Relaxed structures: Fm-3m Pt(111) on P-62m Pd2Si(11-21)

8 cells of Pt(111) on 1 of Pd2Si(11-21), with [2-31] along [1-213]; the film is strained by +0.6% and −1.3% in the plane and +0.6% along its normal. The learned potential PET-MAD placed the film on the substrate, for up to three pairs of terminations. DFT then relaxed up to 6 Å on each side of the interface, with the rest of the substrate held and the rest of the film rigid, and the same atoms of each slab alone.

The interface (Pd30Pt48Si15), relaxed in r2SCAN+rVV10:
93
Lattice="7.3482 0 0 1.1853 7.252 0 0 0 38.4" pbc="T T F"
Pd 3.294 4.772 7.322
Si 1.781 6.554 7.341
Pd 0.491 1.673 7.76
Pd 5.068 2.697 7.818
Pd 6.81 7.051 7.759
Pd 2.8 0.049 8.323
Si 2.594 2.686 8.254
Pd 8.032 4.501 8.323
Si 5.468 5.139 8.257
Si 6.159 1.412 9.515
Pd 1.56 6.815 9.738
Pd 3.362 4.684 10.105
Pd 3.813 1.872 10.182
Pd 6.072 3.798 10.184
Pd 1.058 2.214 10.5
Pd 6.182 6.566 10.498
Si 0.815 4.803 10.806
Si 3.668 7.224 10.805
Pd 6.097 1.472 11.991
Si 4.502 3.35 11.962
Pd 2.167 3.806 12.516
Pd 4.428 5.727 12.516
Pd 1.725 6.617 12.463
Pd 3.389 1.268 12.89
Pd 6.733 4.112 12.903
Si 0.833 1.891 13.124
Si 6.529 6.741 13.126
Si 2.809 5.331 14.327
Pd 4.396 3.455 14.384
Pd 6.244 1.332 14.808
Pd 1.57 0.43 14.853
Pd 7.851 5.796 14.859
Pd 1.694 3.226 15.288
Pd 5.075 6.059 15.301
Si 3.83 1.334 15.392
Si 6.574 3.712 15.406
Pd 2.699 5.468 16.737
Pd 4.602 3.239 17.152
Pd 5.17 0.397 17.275
Pd 2.492 1.034 17.338
Pd 7.304 2.216 17.288
Pd 7.127 4.962 17.349
Si 1.313 7.107 17.697
Si 2.048 3.436 17.801
Si 4.811 5.783 17.805
Pt 2.77 5.396 19.506
Pt 3.258 2.653 19.647
Pt 1.072 0.86 19.68
Pt 5.819 1.804 19.685
Pt 0.63 3.579 19.699
Pt 5.398 4.47 19.651
Pt 7.52 6.341 19.683
Pt 4.908 7.215 19.693
Pt 3.804 4.176 21.936
Pt 1.206 5.09 21.942
Pt 3.323 6.888 21.94
Pt 6.878 0.561 21.994
Pt 4.279 1.464 21.989
Pt 1.67 2.366 21.981
Pt 6.404 3.27 21.992
Pt 5.936 5.991 21.981
Pt 5.31 0.234 24.244
Pt 2.705 1.146 24.225
Pt 7.452 2.053 24.245
Pt 2.234 3.876 24.22
Pt 6.971 4.771 24.226
Pt 4.353 5.677 24.22
Pt 1.758 6.584 24.21
Pt 4.835 2.962 24.255
Pt 1.13 0.836 26.476
Pt 5.871 1.742 26.476
Pt 3.264 2.649 26.476
Pt 0.656 3.555 26.476
Pt 5.397 4.462 26.476
Pt 2.79 5.368 26.476
Pt 7.531 6.275 26.476
Pt 4.923 7.181 26.476
Pt 6.901 0.532 28.737
Pt 4.293 1.438 28.737
Pt 1.686 2.345 28.737
Pt 6.427 3.251 28.737
Pt 3.819 4.158 28.737
Pt 1.212 5.064 28.737
Pt 5.953 5.971 28.737
Pt 3.345 6.877 28.737
Pt 5.325 0.226 31.038
Pt 2.718 1.133 31.038
Pt 7.459 2.039 31.038
Pt 4.851 2.946 31.038
Pt 2.244 3.852 31.038
Pt 6.985 4.759 31.038
Pt 4.377 5.665 31.038
Pt 1.77 6.572 31.038

The strained slab of Fm-3m Pt(111) alone (Pt48), relaxed in r2SCAN+rVV10:
48
Lattice="7.3482 0 0 1.1853 7.252 0 0 0 25.6" pbc="T T F"
Pt 1.118 0.855 7.178
Pt 5.859 1.761 7.178
Pt 3.251 2.667 7.178
Pt 0.643 3.574 7.178
Pt 5.384 4.481 7.178
Pt 2.777 5.387 7.178
Pt 7.518 6.293 7.178
Pt 4.91 7.2 7.178
Pt 6.905 0.528 9.458
Pt 4.298 1.435 9.458
Pt 1.69 2.341 9.458
Pt 6.431 3.248 9.458
Pt 3.824 4.154 9.458
Pt 1.216 5.061 9.458
Pt 5.957 5.967 9.458
Pt 3.35 6.874 9.458
Pt 5.331 0.219 11.693
Pt 2.724 1.125 11.693
Pt 7.464 2.032 11.693
Pt 4.857 2.938 11.693
Pt 2.25 3.845 11.693
Pt 6.99 4.751 11.693
Pt 4.383 5.658 11.693
Pt 1.776 6.564 11.693
Pt 1.143 0.823 13.93
Pt 5.884 1.73 13.93
Pt 3.277 2.636 13.93
Pt 0.669 3.543 13.93
Pt 5.41 4.449 13.93
Pt 2.803 5.356 13.93
Pt 7.543 6.262 13.93
Pt 4.936 7.169 13.93
Pt 6.914 0.519 16.191
Pt 4.306 1.426 16.191
Pt 1.699 2.332 16.191
Pt 6.44 3.239 16.191
Pt 3.832 4.145 16.191
Pt 1.225 5.052 16.191
Pt 5.965 5.958 16.191
Pt 3.358 6.865 16.191
Pt 5.338 0.214 18.492
Pt 2.731 1.12 18.492
Pt 7.471 2.027 18.492
Pt 4.864 2.933 18.492
Pt 2.257 3.84 18.492
Pt 6.997 4.746 18.492
Pt 4.39 5.653 18.492
Pt 1.783 6.559 18.492
